Relaxed structures: In0.0625Ga0.9375As/Al0.4375Ga0.5625As0.8125Sb0.1875 on GaAs(001)

Each layer is strained to the substrate's lattice, and an alloy is one quasirandom cell.

A superlattice of the two layers (Al12As43Ga34In2Sb5), relaxed in r2SCAN:
96
Lattice="7.9917 0 0 0 7.9917 0 0 0 34.6133" pbc="T T T"
Ga 4.027 -0.001 0.705
Ga 3.994 3.991 0.676
In 7.964 0.097 0.796
Ga 0.005 3.916 0.751
As 2.018 3.971 2.142
As 5.977 3.972 2.14
As 2.114 0.009 2.219
As 5.878 0.012 2.274
Ga 2.043 2.006 3.609
Ga 5.953 2.023 3.627
Ga 2.015 5.973 3.573
Ga 5.98 5.959 3.588
As 0.006 1.997 4.985
As 0.004 5.987 4.981
As 3.994 5.973 5.011
As 3.993 2.012 5.059
Ga 0.003 3.993 6.407
Ga 3.993 4.005 6.432
Ga 0.001 7.989 6.407
Ga 3.996 7.978 6.427
As 2.006 3.997 7.817
As 5.987 3.997 7.817
As 1.995 7.986 7.838
As 5.998 7.986 7.838
Ga 2.013 2.013 9.234
Ga 5.98 2.01 9.238
Ga 2.011 5.975 9.238
Ga 5.982 5.978 9.242
As 0.003 2.088 10.604
As 0.004 5.9 10.605
As 3.993 1.998 10.684
As 3.993 5.991 10.684
Ga 0 3.997 12.109
Ga 3.997 3.995 12.112
In 0.02 7.988 12.105
Ga 3.987 7.99 12.108
As 1.998 3.998 13.538
As 5.995 4 13.537
As 2.093 7.988 13.635
As 5.908 7.988 13.58
Ga 2.01 2.022 14.991
Ga 5.987 1.992 14.951
Ga 2.018 5.969 15.003
Ga 5.974 6.001 14.969
As 4.017 2.011 16.382
As 7.976 1.985 16.386
As 4.013 5.989 16.425
As 7.975 6.01 16.387
Al 0.006 0 17.838
Ga 3.99 0.027 17.814
Al 4.099 3.978 17.794
Al 7.889 4 17.775
As 5.979 0.029 19.229
As 2.013 0.033 19.273
Sb 2.002 3.973 19.298
As 5.99 3.974 19.305
Ga 5.924 6.037 20.641
Al 5.987 1.962 20.733
Ga 2.106 6.094 20.747
Al 2 1.897 20.856
As 7.952 1.937 22.208
As 4.031 1.961 22.214
As 4.046 6.033 22.2
Sb 7.977 6.017 22.2
Ga 4.072 4 23.584
Ga 4.017 0 23.69
Al 7.871 3.878 23.657
Ga 7.981 0.063 23.766
As 2.014 0.022 25.144
As 5.981 0.022 25.135
Sb 2.001 3.995 25.137
As 5.962 3.986 25.145
Ga 5.993 6.029 26.54
Al 5.983 1.98 26.563
Ga 1.993 6.095 26.646
Ga 2.011 1.919 26.663
As 4.033 1.951 28.011
As 7.955 1.962 28.027
As 4.028 6.044 28.008
As 7.952 6.035 28.024
Al 4.087 3.988 29.326
Al 7.893 4.002 29.388
Ga 4.022 0.014 29.491
Al 7.965 0 29.508
As 2.012 0.027 30.907
As 5.979 0.019 30.947
Sb 2.031 3.979 30.874
As 5.953 3.973 30.869
Ga 5.892 5.971 32.288
Al 5.966 2.02 32.373
Ga 2.117 6.075 32.359
Al 2.018 1.919 32.456
As 7.969 2.078 33.774
Sb 7.982 5.935 33.783
As 4.015 1.98 33.87
As 4.022 6.007 33.864
